Relaxed structures: amorphous As44Sb17Si9Se30

A learned potential made each cell by melting and quenching, and DFT then relaxed it at 0 K.

A cell of the glass, with its volume free (As43Sb17Se29Si9), relaxed in r2SCAN+rVV10:
98
Lattice="14.062 0 0 0 14.062 0 0 0 14.062" pbc="T T T"
Sb 5.126 3.161 0.12
Si 9.604 1.312 0.336
As 7.122 6.162 0.333
As 8.356 8.356 0.34
Sb 1.226 0.565 0.396
As 4.442 8.895 0.398
Sb 3.221 5.32 0.52
As 12.109 9.426 0.567
As 11.516 5.985 0.849
Se 2.149 8.957 1.23
Se 11.385 2.319 1.382
As 11.35 12.575 1.36
Si 1.968 11.2 1.6
As 5.116 6.846 1.681
As 10.414 8.011 1.735
As 7.95 0.619 1.904
Se 3.899 12.275 2.185
As 8.279 5.471 2.424
Sb 5.59 10.299 2.413
As 12.321 0.427 2.619
As 0.705 3.284 2.59
As 1.533 5.559 2.648
As 9.182 12.617 2.6
Sb 3.079 2.14 3.126
Se 0.392 11.526 3.206
Se 6.506 4.146 3.419
As 7.69 7.561 3.67
Sb 13.886 9.061 3.694
Sb 9.163 1.931 3.972
Se 4.265 8.997 4.205
As 10.597 13.764 4.336
Se 1.885 0.235 4.383
Se 11.529 9.861 4.517
As 13.513 3.331 4.708
As 2.648 5.69 4.823
Sb 5.401 0.204 4.851
As 6.874 12.038 5.149
Sb 6.121 6.1 5.248
As 3.812 3.544 5.303
As 9.557 7.287 5.297
Si 0.789 1.664 5.765
As 7.423 1.48 5.964
As 0.731 4.928 6.208
Se 0.576 9.191 6.207
Sb 4.916 10.551 6.288
Se 8.448 5.481 6.467
As 8.723 9.314 6.587
Si 12.435 9.628 6.602
As 7.971 13.32 6.988
Se 13.827 14.049 6.968
As 2.177 3.042 7.109
Se 4.272 0.194 7.222
Se 10.466 1.754 7.196
Se 6.5 8.578 7.164
Sb 11.112 4.248 7.584
Se 11.671 11.553 7.56
Se 11.835 7.814 7.863
Si 12.413 1.194 8.244
Se 3.493 5.799 8.564
As 6.234 13.992 8.654
Se 13.256 3.229 8.833
As 9.689 8.54 8.761
Se 2.891 9.345 8.962
Sb 6.075 5.672 9.094
As 5.443 11.717 9.126
Si 10.674 10.652 9.417
Se 9.585 4.688 9.659
Se 1.051 12.511 9.81
Se 11.587 0.048 10.015
Si 3.485 7.477 10.084
As 7.337 10.41 10.077
As 9.021 12.191 10.232
Se 6.224 3.489 10.445
Sb 0.656 5.298 10.929
Se 5.562 7.351 11.04
As 12.439 10.291 10.964
As 3.553 1.363 11.138
Sb 2.265 10.647 11.206
As 13.186 12.731 11.3
As 4.496 12.143 11.416
As 12.781 7.108 11.527
Sb 10.784 3.566 11.667
As 4.182 3.692 11.688
Sb 0.923 1.499 11.755
Se 2.023 7.304 11.848
As 9.273 8.102 12.178
As 6.129 10.457 12.272
Se 6.933 0.113 12.391
As 10.795 6.106 12.571
Si 9.427 11.884 12.58
Si 10.817 9.922 12.685
Se 0.572 3.786 13.04
Se 8.707 2.995 13.081
As 10.866 13.652 13.305
Sb 4.194 0.432 13.582
As 7.298 12.178 13.63
Se 1.131 12.096 13.724
As 13.42 7.368 13.928

A cell of the glass, with its volume free (As45Sb17Se31Si9), relaxed in r2SCAN+rVV10:
102
Lattice="14.1532 0 0 0 14.1532 0 0 0 14.1532" pbc="T T T"
Se 1.828 8.249 0.029
Se 5.227 9.278 0.042
Se 1.424 12.296 0.156
As 10.498 8.516 0.473
Sb 10.658 13.979 0.513
As 12.23 5.655 0.707
Se 12.928 3.368 1.253
As 8.497 4.63 1.281
As 3.459 12.403 1.444
Se 5.257 3.415 1.484
Se 7.175 6.743 1.461
Se 6.924 13.225 1.509
Se 9.56 1.912 1.636
Sb 2.828 2.758 2.224
As 1.549 5.177 2.216
Sb 9.867 10.886 2.263
As 1.702 8.433 2.455
Sb 5.802 9.154 2.63
Si 11.2 3.086 2.751
Se 12.868 10.324 2.758
As 3.328 10.352 2.842
As 14.14 13.956 2.764
As 3.418 6.677 2.895
As 7.252 11.424 3.033
As 10.129 5.2 3.09
As 2.363 13.579 3.383
Si 5.748 3.48 3.736
Se 10.495 13.014 3.916
Se 9.634 9.024 4.04
Se 12.921 6.918 4.095
Se 7.404 1.922 4.205
As 0.085 1.741 4.331
Si 11.894 8.942 4.375
Se 6.458 5.478 4.494
Sb 12.876 12.311 4.532
Se 3.743 2.979 4.702
As 11.812 1.93 4.755
As 2.2 11.436 4.766
Sb 8.853 4.509 5.436
As 3.214 6.595 5.423
As 1.687 8.549 5.654
Se 1.412 5.088 5.927
Se 6.176 9.008 5.901
As 4.282 12.405 5.903
Sb 7.821 12.542 5.89
Sb 5.987 0.72 6.054
Sb 11.923 4.084 6.3
As 0.838 0.628 6.463
Se 12.279 9.614 6.459
Sb 13.773 7.064 6.562
Se 9.27 6.848 6.74
As 5.923 11.028 7.227
Se 9.446 14.013 7.442
Si 7.31 7.703 7.461
As 12.858 13.934 7.463
Se 2.6 9.641 7.58
As 0.478 2.703 7.823
Se 3.344 13.409 7.983
Si 7.605 1.032 8.086
As 10.964 2.511 8.196
Se 5.799 6.224 8.438
Se 7.584 3.228 8.659
Sb 13.364 11.609 8.798
Sb 2.66 7.561 9.128
Sb 2.833 2.79 9.25
As 12.986 1.49 9.296
Se 7.804 8.965 9.335
Se 12.803 5.162 9.597
Sb 9.89 4.467 9.659
As 4.895 12.559 9.662
Sb 10.687 11.845 10.002
As 6.864 14.038 10.044
Si 6.129 7.644 10.194
Se 0.539 8.549 10.322
As 1.799 4.843 10.678
As 10.437 0.287 10.768
Se 4.249 8.775 10.817
Si 13.242 6.904 10.909
As 0.433 12.809 10.854
Se 11.331 8.081 11.146
As 1.826 1.287 11.226
As 6.05 1.869 11.259
As 3.55 13.621 11.497
As 0.02 3.546 11.914
As 10.112 3.188 12.02
Se 6.72 6.37 12.002
As 2.238 11.576 12.134
As 12.096 0.836 12.559
As 11.199 11.428 12.555
As 3.346 4.709 12.667
As 8.849 14.128 12.709
As 13.164 12.806 12.828
As 7.951 2.277 12.871
As 13.86 5.729 13.001
As 5.094 0.428 13.113
As 12.244 9.231 13.086
Se 8.696 9.382 13.226
Sb 6.765 12.456 13.173
As 2.038 2.714 13.295
Sb 9.97 5.589 13.383
Si 7.02 7.911 13.696
Si 1.831 5.948 14.104

A cell of the glass, with its volume free (As43Sb17Se29Si9), relaxed in r2SCAN+rVV10:
98
Lattice="14.0025 0 0 0 14.0025 0 0 0 14.0025" pbc="T T T"
As 8.94 2.782 0.285
As 4.783 6.44 0.363
Se 7.202 13.702 0.426
As 6.419 3.499 0.533
Se 9.296 6.457 0.623
Sb 2.613 7.939 0.71
Se 0.048 1.365 0.823
Sb 3.661 12.372 0.945
Se 12.192 8.837 1.266
Sb 10.476 0.844 1.44
As 2.501 4.108 1.39
As 12.599 4.694 1.524
Sb 4.333 2.009 1.562
As 1.393 11.184 1.845
Si 10.156 8.055 2.028
Se 8.532 9.618 2.12
Sb 9.797 4.445 2.227
As 8.488 13.364 2.441
As 5.791 6.73 2.614
As 6.855 4.491 2.717
Sb 0.412 3.054 2.769
Sb 13.146 7.015 2.835
Se 4.648 9.522 3.082
As 0.025 12.799 3.074
As 4.13 13.129 3.536
Si 2.981 11.036 3.643
Se 7.336 1.126 3.685
Se 11.148 1.739 3.831
As 3.922 5.697 3.895
Sb 1.91 0.452 4.112
Se 10.808 7.156 4.061
As 5.163 3.547 4.266
Sb 9.199 10.656 4.459
Sb 13.515 10.928 4.933
Si 9.145 1.636 4.957
As 6.779 11.791 5.059
As 7.931 8.434 5.323
As 5.675 9.594 5.348
Se 2.048 10.491 5.662
Se 8.826 3.721 5.807
As 4.156 6.701 6.124
Se 1.418 4.54 6.179
As 6.443 3.612 6.432
Se 9.537 13.899 6.369
As 6.474 6.145 6.637
Sb 5.16 0.596 6.73
Sb 1.945 13.512 6.833
Se 13.161 7.087 6.926
Sb 13.098 13.031 6.853
As 3.647 4.518 7.142
Se 12.309 3.031 7.36
As 7.268 11.608 7.477
Se 10.678 9.928 7.743
As 7.538 0.071 7.781
Si 0.467 3.396 7.904
Se 9.631 6.452 8.042
Sb 8.282 8.859 7.982
Si 11.392 7.809 8.216
As 4.993 11.239 8.425
Se 1.736 1.642 8.547
Se 1.903 8.381 8.89
As 13.544 11.305 8.86
As 11.851 1.22 8.967
Se 5.984 6.481 8.983
Si 0.122 6.938 8.99
As 4.589 13.615 9.128
As 9.591 2.089 9.347
As 3.763 5.573 9.472
Se 0.606 4.804 9.781
As 6.766 3.39 10.107
Se 12.412 7.683 10.304
As 11.787 12.232 10.321
As 1.238 12.551 10.255
As 8.552 12.655 10.394
As 6.04 10.25 10.504
Sb 10.465 4.299 10.578
Si 6.343 13.529 10.735
Se 4.507 3.685 10.841
As 13.254 1.793 10.975
Si 2.347 8.816 11.125
As 4.659 8.319 11.288
As 9.257 0.818 11.434
Se 8.104 4.857 11.555
As 6.888 1.564 11.816
Se 9.421 9.232 11.784
As 13.427 13.427 11.785
Se 1.388 10.75 11.929
As 5.143 11.951 12.067
Sb 11.831 10.269 12.162
Si 8.778 11.353 12.403
Se 1.451 7.192 12.466
As 11.61 2.842 12.589
As 13.157 4.76 13.128
Sb 1.271 3.057 13.217
Se 3.523 0.56 13.52
As 4.926 8.822 13.684
Se 10.57 12.076 13.652
As 6.827 11.388 13.807

A cell of the glass, with its volume free (As45Sb17Se31Si9), relaxed in r2SCAN+rVV10:
102
Lattice="14.1702 0 0 0 14.1702 0 0 0 14.1702" pbc="T T T"
Se 1.625 10.433 0.116
Si 1.159 8.17 0.198
Si 6.584 12.128 0.329
As 13.905 0.471 0.353
As 10.359 5.229 0.703
Se 10.528 9.485 0.716
As 0.039 2.703 1.286
As 9.079 3.234 1.317
Se 5.442 13.812 1.296
Si 9.109 11.11 1.417
Se 6.108 5.836 1.59
Se 6.968 10.294 1.641
As 2.385 2.858 1.774
Se 0.81 13.34 2.105
As 0.982 7.058 2.31
As 12.726 6.652 2.478
Sb 7.357 0.534 2.909
Se 5.876 2.654 2.93
Se 12.436 2.909 2.855
As 7.531 4.403 2.902
As 13.155 10.087 3.191
Se 9.918 12.037 3.329
Sb 4.304 6.436 3.44
Sb 9.338 7.937 3.437
Sb 2.738 0.604 3.603
As 1.227 9.12 3.584
As 13.277 13.688 3.868
Si 13.146 4.809 4.016
As 11.962 8.173 4.281
Se 5.349 8.697 4.332
Se 3.188 12.027 4.392
Se 1.068 4.582 4.665
Sb 8.529 10.344 4.827
Se 6.399 13.511 5.016
Sb 10.267 2.514 5.128
As 13.318 11.598 5.141
As 0.625 1.001 5.255
As 11.297 5.033 5.534
Se 5.275 5.337 5.589
As 1.652 7.97 5.747
Si 1.448 11.728 5.745
Se 8.522 7.018 5.82
Se 3.88 2.153 5.921
Si 6.268 7.382 5.947
Se 8.104 2.921 6.473
As 13.741 6.929 6.577
Se 10.31 10.053 6.692
As 9.831 13.703 7.021
As 1.133 13.619 7.128
Sb 7.342 0.497 7.19
Sb 12.209 1.935 7.182
As 2.017 9.912 7.204
Sb 3.719 0.007 7.516
Sb 5.844 10.887 7.527
As 3.322 3.535 7.884
As 12.05 4.481 7.866
As 0.328 4.936 7.877
Se 5.823 8.214 8.031
Si 9.514 11.618 8.151
As 12.922 8.06 8.652
As 0.018 10.136 8.667
As 12.829 12.345 8.651
Se 5.596 3.318 8.816
As 10.698 0.775 8.981
As 7.993 6.039 9.08
Se 3.888 11.452 9.259
As 7.502 11.629 9.35
As 2.563 1.634 9.4
Se 2.798 6.88 9.523
As 8.787 2.227 9.804
As 9.179 8.049 9.825
Se 10.99 11.429 9.907
As 9.682 4.48 10.245
Sb 0.331 6.397 10.196
Si 4.573 2.209 10.559
As 6.131 5.761 10.771
As 1.256 10.575 10.766
Sb 0.123 13.085 10.843
Se 5.96 0.367 10.886
Se 12.957 2.042 10.933
As 7.655 9.464 11.19
Sb 3.594 8.451 11.499
Sb 4.019 12.957 11.465
Sb 0.964 3.325 11.858
As 10.414 7.343 11.855
As 9.4 1.208 11.982
As 7.977 4.693 12.048
As 6.113 7.722 12.172
Se 4.235 3.425 12.421
As 10.001 9.699 12.488
Si 14.117 10.316 12.705
Se 12.694 12.082 12.718
Se 5.368 11.19 12.824
As 11.556 2.008 12.915
As 11.692 4.474 12.924
Se 13.357 8.211 13.145
Sb 7.521 2.464 13.468
As 8.726 6.503 13.516
Se 2.85 6.908 13.49
Sb 2.361 1.412 13.602
As 13.94 4.603 13.896
Se 8.758 12.714 13.99

A cell of the glass, with its volume free (As43Sb17Se29Si9), relaxed in r2SCAN+rVV10:
98
Lattice="13.8911 0 0 0 13.8911 0 0 0 13.8911" pbc="T T T"
As 2.044 11.793 0.202
Se 8.189 13.175 0.274
Sb 7.764 9.214 0.534
As 5.626 2.166 0.653
As 1.834 1.338 0.83
As 9.164 5.913 0.766
As 10.182 8.145 0.97
As 3.567 13.461 1.035
As 12.008 11.443 1.372
As 13.83 13.491 1.389
Se 7.131 6.905 1.69
Sb 11.886 1.413 1.889
Se 7.227 3.424 1.945
Se 4.655 9.353 1.877
As 0.383 4.833 2.071
As 2.407 10.317 2.177
Se 3.805 4.874 2.449
As 0.576 8.551 2.486
As 10.356 4.85 2.761
As 12.441 6.237 3.101
As 1.763 1.613 3.233
As 13.541 2.886 3.428
Sb 12.982 10.474 3.638
As 0.563 13.332 3.784
Sb 5.878 4.455 3.939
Se 8.079 9.891 3.943
As 2.725 12.158 3.873
Se 6.73 13.172 3.903
As 1.96 5.124 3.993
Sb 10.358 8.527 4.011
As 9.026 6.126 4.371
As 1.841 7.58 4.436
Se 10.461 12.787 4.695
Se 8.854 2.326 4.882
Si 8.341 11.926 4.94
Se 5.061 2.206 5.092
Si 7.002 1.053 5.323
As 12.725 5.335 5.419
Sb 5.132 8.164 5.613
Si 10.41 0.932 5.846
Se 12.396 1.727 5.915
Sb 1.791 10.618 6.006
As 13.868 7.45 6.08
Si 10.516 6.037 6.221
As 4.415 10.622 6.473
Se 2.121 0.731 6.603
Se 10.693 8.28 6.675
Se 3.97 6.129 6.774
Se 7.262 8.157 7.122
As 7.639 11.724 7.205
Sb 11.961 11.261 7.331
As 7.271 0.249 7.606
As 7.313 4.492 7.648
Si 1.488 12.661 7.662
Sb 4.376 0.384 7.83
Se 0.906 3.812 7.758
Se 9.709 0.741 8.048
As 1.037 6.19 8.017
As 9.755 4.749 8.126
As 13.249 13.298 8.455
As 9.655 12.05 8.566
As 4.428 10.471 8.934
As 2.446 9.044 9.01
Sb 6.683 6.633 9.115
As 4.474 2.705 9.264
As 6.967 2.782 9.444
Sb 3.53 6.505 9.355
As 3.112 12.535 9.448
Sb 9.656 9.364 9.497
Se 12.245 9.687 9.487
Se 13.014 6.22 9.558
Si 13.853 4.035 9.884
Se 12.033 2.71 10.088
Sb 9.399 6.477 10.185
Sb 13.31 12.22 10.946
As 6.891 10.428 11.147
As 1.482 9.692 11.16
As 6.219 0.206 11.327
As 4.168 1.592 11.457
Se 1.477 3.966 11.517
As 7.171 4.13 11.542
Se 0.808 0.53 11.66
Sb 1.291 6.829 11.767
Si 12.615 1.418 11.917
Se 9.21 10.483 11.885
Se 11.17 13.572 11.876
As 6.378 8.277 12.345
As 3.405 10.571 12.372
Se 8.852 2.742 12.588
Sb 11.623 8.331 12.648
As 4.977 3.614 12.67
Sb 5.927 12.141 13.137
Si 7.336 1.142 13.185
Se 13.111 6.359 13.32
Si 4.31 8.716 13.543
Se 13.222 10.19 13.641
Se 12.356 2.864 13.667
Se 3 6.873 13.756

A cell of the glass, with its volume free (As45Sb17Se31Si9), relaxed in r2SCAN+rVV10:
102
Lattice="14.2697 0 0 0 14.2697 0 0 0 14.2697" pbc="T T T"
Se 1.24 11.21 0.133
Si 9.734 4.693 0.347
As 9.127 10.876 0.323
Se 0.871 0.696 0.536
As 11.6 10.498 0.675
As 3.162 8.566 0.837
As 5.084 10.115 0.784
Si 14.181 12.934 0.838
As 7.179 7.375 1.094
Sb 3.255 13.85 1.273
As 10.451 6.732 1.38
Se 4.994 1.506 1.567
Se 8.847 3.161 1.789
As 3.803 6.644 2.29
Sb 1.262 5.798 2.478
Se 0.014 8.162 2.525
Si 8.168 10.617 2.501
As 6.359 9.117 2.644
Se 12.582 2.02 2.713
As 10.525 12.994 2.746
Sb 6.886 4.492 2.855
Sb 2.046 9.677 2.98
Se 11.789 5.584 3.091
As 6.921 12.57 3.065
Se 14.1 12.627 3.147
Si 12.431 14.153 3.547
As 8.639 0.021 3.706
Si 4.467 2.103 3.749
Se 2.869 3.606 3.989
Se 9.511 9.658 4.104
Se 8.194 6.23 4.396
As 3.739 8.062 4.354
Se 3.712 0.169 4.721
Se 6.517 2.654 4.677
Si 10.283 5.424 4.812
As 10.594 11.671 4.805
Si 12.15 2.458 4.904
As 6.851 11.768 5.425
Se 10.049 3.21 5.469
Se 13.689 3.913 5.729
Sb 12.649 9.928 5.686
Se 12.297 0.355 5.801
Sb 2.098 6.593 5.808
As 8.863 13.113 5.929
Se 3.048 11.493 6.004
Sb 5.706 14.035 6.35
Se 11.066 6.585 6.642
Se 0.531 8.467 6.85
Se 13.875 11.801 6.966
As 5.21 5.159 7.358
Si 1.476 10.531 7.351
As 5.022 8.745 7.642
As 10.671 9.811 7.644
As 3.919 1.94 7.799
Sb 12.119 4.436 7.804
Sb 7.122 7.03 7.878
As 4.281 12.385 7.931
Sb 1.837 3.662 8.06
As 3.522 6.816 8.091
Se 10.828 12.099 8.5
Sb 9.74 1.294 8.922
Se 14.022 5.791 9.098
As 0.97 14.042 9.078
As 14.227 2.066 9.153
As 7.765 11.836 9.231
As 3.421 0.077 9.339
As 5.24 3.488 9.259
As 12.238 8.753 9.258
Se 2.194 10.404 9.43
Se 9.121 3.743 9.512
Sb 7.148 0.152 9.663
As 5.011 9.04 10.132
As 3.132 4.167 10.349
Se 6.944 7.517 10.416
Sb 12.308 11.135 10.448
As 5.587 11.462 10.396
Se 11.224 0.889 11.007
Sb 10.339 9.056 11.145
Si 13.953 5.027 11.298
Se 0.491 13.551 11.397
As 8.963 12.039 11.453
As 0.028 2.639 11.551
Sb 7.976 3.103 11.756
Sb 3.575 6.391 11.76
As 2.465 2.351 11.853
As 11.703 5.483 12.081
Sb 2.468 11.996 12.144
As 7.536 13.97 12.298
As 1.01 6.577 12.559
As 6.799 11.663 12.566
As 10.063 1.779 12.911
Se 8.287 5.383 12.962
As 12.302 9.134 12.979
Se 4.111 13.773 13.126
As 6.116 8.53 13.43
As 11.609 3.584 13.684
Se 4.499 4.904 13.671
As 8.561 8.637 13.748
Se 12.181 12.715 13.994
As 2.712 3.389 14.118
As 12.416 6.886 14.062
As 0.735 4.829 14.261
